Relaxed surfaces of BiSeCs4S7Dy2Pr (R3m)

Miller indices refer to the conventional cell with roughly a = 4.2 Å, c = 97.8 Å. A slab's termination, or an adsorbate's site, needn't be the most stable one. Unless it was free, the lattice is the bulk crystal's, which may come from another functional.

A (1 0 -1 16) slab (4 Bi, 16 Cs, 8 Dy, 4 Pr, 28 S and 4 Se atoms), relaxed in r2SCAN with the first 32 atoms held:
64
Lattice="4.168 0 0 0 37.8092 0 0 0 26.3563" pbc="T T F"
S 2.084 7.789 11.297
S 2.084 26.628 11.335
S 2.084 17.083 11.39
S 2.084 35.896 11.444
Cs 0 4.985 11.557
Dy 0 9.633 11.604
Cs 0 14.289 11.645
Pr 0 19.053 11.623
Cs 0 23.824 11.596
Dy 0 28.472 11.642
Bi 0 0.031 11.692
Cs 0 33.128 11.684
Se 2.084 2.104 11.864
S 2.084 11.471 11.914
S 2.084 21.016 11.859
S 2.084 30.31 11.953
S 0 9.627 14.403
S 0 28.466 14.442
S 0 18.921 14.497
S 0 37.734 14.551
Cs 2.084 6.823 14.664
Dy 2.084 11.471 14.71
Pr 2.084 20.891 14.73
Cs 2.084 25.662 14.703
Dy 2.084 30.31 14.749
Bi 2.084 1.869 14.799
Cs 2.084 16.127 14.752
Cs 2.084 34.966 14.791
Se 0 3.942 14.97
S 0 13.309 15.021
S 0 22.854 14.966
S 0 32.148 15.06
Cs 2.084 3.06 8.133
Cs 2.084 12.348 8.192
Cs 2.084 21.891 8.197
S 0 6.031 8.271
S 0 15.201 8.253
S 0 24.862 8.301
Cs 2.084 31.182 8.286
S 0 34.02 8.482
Pr 2.084 17.04 8.639
Dy 2.084 7.73 8.709
S 0 19.054 8.71
Dy 2.084 26.562 8.748
Se 0 0.208 8.805
S 0 9.611 8.817
Bi 2.084 35.84 8.794
S 0 28.444 8.851
S 2.084 11.503 17.503
S 2.084 30.327 17.537
S 2.084 1.837 17.565
Dy 0 13.39 17.607
S 2.084 20.884 17.641
Dy 0 32.213 17.646
Bi 0 3.887 17.719
Pr 0 22.904 17.716
Se 2.084 5.847 18.046
S 2.084 15.084 18.05
Cs 0 8.803 18.116
S 2.084 24.737 18.101
S 2.084 33.908 18.083
Cs 0 18.067 18.156
Cs 0 27.603 18.156
Cs 0 36.9 18.186

A (0001) slab (2 Bi, 8 Cs, 4 Dy, 2 Pr, 14 S and 2 Se atoms), relaxed in r2SCAN with the first 24 atoms held:
32
Lattice="4.168 0 0 0 7.2192 0 0 0 48.9212" pbc="T T F"
S 0 0 13.59
S 2.084 3.61 13.59
Cs 0 2.406 16.153
Cs 2.084 6.016 16.153
S 2.084 1.203 18.687
S 0 4.813 18.687
Pr 0 0 20.264
Pr 2.084 3.61 20.264
S 0 2.406 21.833
S 2.084 6.016 21.833
Cs 2.084 1.203 24.384
Cs 0 4.813 24.384
S 0 0 26.93
S 2.084 3.61 26.93
Dy 0 2.406 28.361
Dy 2.084 6.016 28.361
S 2.084 1.203 29.785
S 0 4.813 29.785
Cs 0 0 32.347
Cs 2.084 3.61 32.347
S 0 2.406 34.851
S 2.084 6.016 34.851
Bi 2.084 1.203 36.398
Bi 0 4.813 36.398
Cs 0 0.024 8.541
S 0 2.396 10.747
S 2.084 6.029 10.725
Dy 0 4.782 12.142
Dy 2.084 1.229 12.182
Se 2.084 3.639 38.104
Se 0 7.185 38.091
Cs 0 2.381 40.338

A (1 0 -1 10) slab (8 Bi, 32 Cs, 16 Dy, 8 Pr, 56 S and 8 Se atoms), relaxed in r2SCAN with the first 48 atoms held:
128
Lattice="8.336 0 0 0 34.6943 0 0 0 29.9489" pbc="T T F"
Dy 2.084 5.741 12.454
Dy 6.252 5.741 12.454
Dy 0 23.017 12.48
Dy 4.168 23.017 12.48
S 0 7.494 13.088
S 4.168 7.494 13.088
S 2.084 24.769 13.115
S 6.252 24.769 13.115
Cs 2.084 10.314 13.328
Cs 6.252 10.314 13.328
Cs 0 27.59 13.355
Cs 4.168 27.59 13.355
S 0 13.109 13.578
S 4.168 13.109 13.578
S 2.084 30.356 13.615
S 6.252 30.356 13.615
Pr 2.084 15.005 14.16
Pr 6.252 15.005 14.16
Bi 0 32.224 14.207
Bi 4.168 32.224 14.207
S 0 16.894 14.744
S 4.168 16.894 14.744
Se 2.084 34.233 14.747
Se 6.252 34.233 14.747
Cs 0 2.429 14.961
Cs 4.168 2.429 14.961
Cs 2.084 19.704 14.988
Cs 6.252 19.704 14.988
S 2.084 5.233 15.207
S 6.252 5.233 15.207
S 0 22.509 15.233
S 4.168 22.509 15.233
Dy 0 6.993 15.839
Dy 4.168 6.993 15.839
Dy 2.084 24.269 15.866
Dy 6.252 24.269 15.866
S 2.084 8.746 16.474
S 6.252 8.746 16.474
S 0 26.021 16.5
S 4.168 26.021 16.5
Cs 0 11.566 16.714
Cs 4.168 11.566 16.714
Cs 2.084 28.842 16.74
Cs 6.252 28.842 16.74
S 2.084 14.361 16.963
S 6.252 14.361 16.963
S 0 31.608 17
S 4.168 31.608 17
Cs 2.084 18.348 6.809
Cs 0 0.569 7.408
S 2.046 2.928 8.52
S 6.29 2.929 8.519
S 0.038 20.273 8.467
S 4.13 20.273 8.467
Dy 0 4.436 9.394
Dy 4.168 4.369 9.36
Dy 6.252 21.694 9.365
Dy 2.084 21.759 9.41
Cs 0 9.004 9.589
Cs 4.168 9.008 9.569
Cs 2.084 26.298 9.674
Cs 6.252 26.301 9.664
S 2.102 6.252 9.778
S 6.234 6.252 9.778
S 4.185 23.556 9.801
S 8.319 23.557 9.801
S 2.084 11.769 10.128
S 6.252 11.769 10.125
S 0.001 28.989 10.341
S 4.167 28.991 10.339
Pr 4.17 13.499 10.864
Pr 8.334 13.499 10.864
Bi 2.085 30.72 10.993
Bi 6.25 30.722 10.994
S 2.084 15.457 11.245
S 6.252 15.441 11.279
Cs 4.187 18.239 11.312
Cs 8.317 18.239 11.312
Se -0.001 32.851 11.306
Cs 2.121 0.971 11.386
Cs 6.215 0.972 11.387
Se 4.169 32.817 11.374
S 4.168 3.922 11.946
S 6.252 21.193 11.935
S 0 3.928 11.965
S 2.084 21.202 11.961
Pr 0.004 16.229 17.59
Pr 4.164 16.229 17.59
Bi 2.09 33.381 17.696
Bi 6.246 33.381 17.696
Se 0 0.78 18.212
Se 4.168 0.806 18.22
S 2.084 18.163 18.172
S 6.252 18.153 18.15
Cs 2.033 3.757 18.557
Cs 6.303 3.757 18.557
S 0 6.546 18.599
S 2.083 23.821 18.621
S 4.168 6.506 18.683
Cs 0.021 21.055 18.676
Cs 4.146 21.055 18.677
S 6.252 23.803 18.661
Dy 2.075 8.363 19.03
Dy 6.26 8.363 19.03
Dy 0.004 25.633 19.053
Dy 4.163 25.634 19.054
S -0.001 9.939 19.802
S 4.168 9.929 19.802
S 2.085 27.216 19.819
S 6.25 27.21 19.821
S 2.027 32.819 20.326
S 6.307 32.82 20.326
Cs 2.085 12.819 20.424
Cs 6.251 12.823 20.409
S 0.024 15.627 20.406
S 4.144 15.627 20.405
Cs 8.335 30.025 20.509
Cs 4.168 30.094 20.459
Pr 6.252 17.568 20.847
Bi 0 0.099 20.854
Bi 4.168 0.28 20.915
Pr 2.084 17.647 20.888
Se 2.094 1.986 21.641
Se 6.243 1.986 21.641
S 4.209 19.229 21.739
S 8.295 19.23 21.739
Cs 4.168 4.615 22.325
Cs 6.252 21.45 23.006
